Relaxed surfaces of KTlGa2Te3 (C2/m)

Miller indices refer to the conventional cell with roughly a = 9.4 Å, b = 13.2 Å, c = 7.8 Å, beta = 105.5°. A slab's termination, or an adsorbate's site, needn't be the most stable one. Unless it was free, the lattice is the bulk crystal's, which may come from another functional.

A (001) slab (16 Ga, 8 K, 24 Te and 8 Tl atoms), relaxed in r2SCAN+rVV10:
56
Lattice="8.1431 0 0 -2.6437 15.3295 0 0 0 30.747" pbc="T T F"
Tl 4.271 1.724 8.182
K 3.408 6.69 8.167
Tl 2.428 12.064 8.18
Te 7.139 1.311 9.662
Te 1.737 9.198 9.699
Te 2.399 3.866 9.772
Te 6.383 6.779 9.752
Te 5.098 11.768 9.847
Te 0.905 14.43 9.872
Ga 0.979 2.124 11.224
Ga 0.38 7.394 11.178
Ga 3.833 9.86 11.238
Ga 3.098 15.101 11.301
K 5.531 3.859 11.483
K -0.035 11.464 11.608
Ga 5.194 7.933 11.839
Ga 1.753 5.482 11.866
Ga 2.341 0.263 12.014
Ga 4.39 13.179 12.003
Te 0.347 3.7 13.312
Te -0.777 8.524 13.328
Te 4.53 1.031 13.363
Te 3.818 6.202 13.361
Te 3.031 11.312 13.376
Te -1.637 13.854 13.508
K 7.525 0.897 15.378
Tl 3.069 3.475 15.389
Tl 6.638 5.875 15.358
K 2.182 8.452 15.369
Tl 5.778 11.008 15.366
Tl 1.286 13.671 15.381
Te 0.557 10.825 17.239
Te 2.34 0.826 17.419
Te 5.889 3.148 17.386
Te 1.217 5.65 17.436
Te 5.177 8.319 17.384
Te 4.032 13.367 17.371
Ga -0.777 9.087 18.733
Ga 2.673 11.501 18.744
Ga 4.513 1.417 18.908
Ga -0.189 3.868 18.881
K -1.045 13.215 19.139
K 4.176 5.491 19.264
Ga 3.965 9.578 19.446
Ga 0.585 7.226 19.523
Ga 3.23 14.819 19.509
Ga 1.184 1.956 19.569
Te 6.158 10.249 20.875
Te 1.966 12.911 20.9
Te 7.97 0.152 21.048
Te 3.324 2.571 20.995
Te -0.835 5.484 20.975
Te 2.568 8.039 21.085
K 6.299 2.66 22.581
Tl 5.436 7.626 22.565
Tl 4.635 12.615 22.567

A (001) slab (8 Ga, 4 K, 12 Te and 4 Tl atoms), relaxed in r2SCAN+rVV10 with the first 12 atoms held:
28
Lattice="8.1431 0 0 -2.7497 7.6648 0 0 0 28.7946" pbc="T T F"
Te 5.729 3.992 11.402
Te 1.823 6.74 11.402
Te 1.02 1.45 11.469
Tl 3.892 1.732 13.421
Tl 0.316 4.248 13.421
K 4.8 6.822 13.421
Te 6.622 1.988 15.44
Te 3.188 4.53 15.374
Te -0.365 6.904 15.44
Ga 5.262 3.809 16.879
Ga 1.808 6.239 16.879
K 1.511 2.147 17.218
Te 4.525 6.431 7.756
Te 3.614 0.858 7.879
Te -0.413 3.692 7.879
Ga 5.751 0.247 9.232
Ga -1.709 5.496 9.232
K 2.737 3.89 9.349
Ga 7.114 2.224 9.92
Ga -0.309 7.447 9.92
Ga 5.98 0.484 17.571
Ga -1.564 5.792 17.571
Te 4.534 2.241 19.107
Te 0.578 5.025 19.107
Te 5.351 7.604 19.303
K 3.588 5.099 20.666
Tl 2.801 0.02 20.815
Tl -0.927 2.643 20.815

A (10-1) slab (16 Ga, 8 K, 24 Te and 8 Tl atoms), relaxed in r2SCAN+rVV10:
56
Lattice="10.5414 0 0 0 13.3192 0 0 0 26.9005" pbc="T T F"
Te 2.534 0 8.206
Te 7.823 0 8.249
K 5.112 6.66 8.196
K 10.48 6.66 8.186
Ga 1.063 2.171 8.292
Te 2.495 4.27 8.346
Te 2.495 9.049 8.346
Ga 1.063 11.148 8.292
Te 7.863 4.294 8.498
Te 7.863 9.025 8.498
Tl 5.147 2.248 8.631
Tl 5.147 11.071 8.631
Ga 9.271 2.074 8.926
Ga 9.271 11.245 8.926
Ga 8.331 4.554 11.12
Ga 8.331 8.765 11.12
Te 9.827 2.36 11.563
Te 9.827 10.959 11.563
Tl 2.01 4.468 11.668
Te 4.737 6.66 11.656
Te 9.847 6.66 11.698
Tl 2.01 8.851 11.668
K 2.013 0 11.763
K 7.284 0 11.795
Te 4.706 2.371 11.917
Te 4.706 10.948 11.917
Ga 6.224 4.556 12.329
Ga 6.224 8.763 12.329
Ga 5.108 2.103 14.571
Ga 5.108 11.216 14.571
Te 6.626 4.288 14.983
Te 6.626 9.031 14.983
K 4.048 6.66 15.105
K 9.319 6.66 15.138
Te 1.485 0 15.203
Te 6.595 0 15.245
Tl 9.321 2.191 15.233
Tl 9.321 11.128 15.233
Te 1.505 4.299 15.337
Te 1.505 9.02 15.337
Ga 3.001 2.105 15.78
Ga 3.001 11.214 15.78
Ga 2.061 4.585 17.974
Ga 2.061 8.734 17.974
Tl 6.185 4.412 18.27
Tl 6.185 8.908 18.27
Te 3.469 2.365 18.402
Te 3.469 10.954 18.402
Te 8.837 2.39 18.554
Ga 10.269 4.488 18.608
Ga 10.269 8.831 18.608
Te 8.837 10.93 18.554
K 0.852 0 18.715
K 6.22 0 18.705
Te 3.509 6.66 18.652
Te 8.798 6.66 18.695

A (131) slab (16 Ga, 8 K, 24 Te and 8 Tl atoms), relaxed in r2SCAN+rVV10:
56
Lattice="10.4358 0 0 2.649 13.4666 0 0 0 27.0494" pbc="T T F"
K 1.959 7.478 8.277
Tl 8.379 5.296 8.426
Te 5.268 6.324 8.445
Te 2.662 10.798 8.391
Ga 9.343 12.817 8.443
Te 6.761 13.144 8.416
K 0.645 0.686 8.488
Te 1.379 4.099 8.492
Ga 3.989 4.149 8.508
Tl 5.821 9.707 8.534
Te 7.655 1.783 8.631
Te 9.091 8.699 8.735
Ga 10.623 10.844 9.027
Ga 5.041 2.068 9.086
Ga 1.126 4.603 11.118
Ga 8.832 9.084 11.367
Te 10.105 11.445 11.646
Te 4.784 2.615 11.715
Te 8.947 4.918 11.668
Tl 2.927 10.428 11.684
Te 2.062 7.006 11.804
Te 6.226 9.319 11.831
K 6.823 12.695 11.943
Te 0.884 0.445 12.029
Tl 8.115 1.478 11.974
K 5.48 5.979 11.952
Ga 2.19 2.776 12.331
Ga 9.964 7.28 12.546
Ga 6.191 9.561 14.504
Ga 0.881 0.598 14.718
Te 2.187 2.929 15.021
Tl 5.391 1.896 15.075
K 9.333 4.146 15.106
K 10.676 10.862 15.098
Te 9.93 7.522 15.219
Te 3.658 9.835 15.245
Te 8.723 0.76 15.334
Te 6.051 5.396 15.403
Tl 2.792 6.412 15.365
Te 7.209 11.923 15.381
Ga 7.323 7.757 15.683
Ga 4.594 12.238 15.931
Ga 8.466 1.306 17.963
Ga 5.532 5.997 18.022
Te 7.064 8.142 18.314
Te 5.851 1.591 18.418
Tl 10.334 7.134 18.515
Ga 12.167 12.692 18.541
K 2.425 2.688 18.562
Te 9.395 3.696 18.634
Ga 6.813 4.024 18.607
Te 10.888 10.517 18.605
Tl 7.776 11.545 18.624
Te 4.341 12.742 18.557
Te 3.058 6.043 18.659
K 3.761 9.363 18.772

A (021) slab (24 Ga, 12 K, 36 Te and 12 Tl atoms), relaxed in r2SCAN+rVV10 with the first 34 atoms held:
84
Lattice="10.4358 0 0 -4.7159 18.1414 0 0 0 30.5806" pbc="T T F"
Te 2.11 3.453 12.164
Te -0.247 12.524 12.164
K -1.179 4.535 12.787
K -3.537 13.606 12.787
Te 5.967 5.618 13.41
Te 3.609 14.688 13.41
Tl 2.72 6.613 13.646
Tl 0.362 15.684 13.646
Te -0.57 7.704 14.003
Te -2.928 16.775 14.003
Ga 8.548 0.716 14.151
Ga 6.19 9.787 14.151
Ga 7.271 7.654 14.598
Ga 4.913 16.724 14.598
Te 5.944 0.77 14.826
Te 3.586 9.841 14.826
K 2.503 1.715 15.29
K 0.146 10.786 15.29
Te 9.499 2.661 15.755
Te 7.141 11.731 15.755
Ga 5.814 4.848 15.983
Ga 3.456 13.918 15.983
Ga 6.895 2.714 16.429
Ga 4.537 11.785 16.429
Te 3.219 4.797 16.578
Te 0.861 13.868 16.578
Tl -0.071 5.888 16.934
Tl -2.429 14.959 16.934
Te 7.117 6.883 17.171
Te 4.759 15.954 17.171
K 3.828 7.966 17.794
K 1.47 17.037 17.794
Te 0.539 9.048 18.417
Te -1.819 18.119 18.417
K 3.948 0.893 7.767
Te 0.898 2.236 8.403
Te -1.313 11.225 8.384
Te 4.926 4.013 8.768
Tl 6.003 12.372 8.8
Te 2.697 13.168 8.813
Tl 8.253 3.413 8.896
Ga 2.465 4.071 9.504
Ga 0.254 13.013 9.472
Ga 1.239 6.168 9.727
Te -1.345 6.425 9.809
Ga -1.035 15.083 9.754
Te -3.627 15.471 9.775
K 5.539 7.157 10.176
K 3.295 16.208 10.271
Te 2.177 8.34 10.787
Te -0.142 17.38 10.773
Ga 0.818 1.438 10.94
Ga -1.56 10.539 10.899
Ga -2.799 17.46 11.432
Te 8.655 1.305 11.514
Ga -0.453 8.447 11.456
Te 6.285 10.36 11.506
Tl 3.006 11.68 11.702
Tl 5.351 2.6 11.82
Tl 10.092 0.83 18.761
Tl 7.72 9.892 18.879
Te 6.788 2.125 19.066
Ga 3.09 4.112 19.149
Te 4.442 11.212 19.075
Ga 0.744 13.125 19.124
Ga 4.189 1.992 19.641
Ga 1.851 11.033 19.682
Te 0.433 4.192 19.808
Te -1.886 13.232 19.794
K 7.432 5.364 20.309
K 5.188 14.415 20.405
Te 3.918 6.101 20.806
Ga 1.326 6.489 20.827
Te 1.636 15.147 20.772
Ga -0.948 15.404 20.854
Ga 0.037 8.559 21.109
Ga -2.174 17.5 21.076
Tl 7.19 0.018 21.684
Te 8.029 8.404 21.767
Tl 4.724 9.2 21.78
Te 5.801 17.559 21.812
Te 4.109 1.194 22.178
Te 1.605 10.347 22.197
K 1.059 2.538 22.814
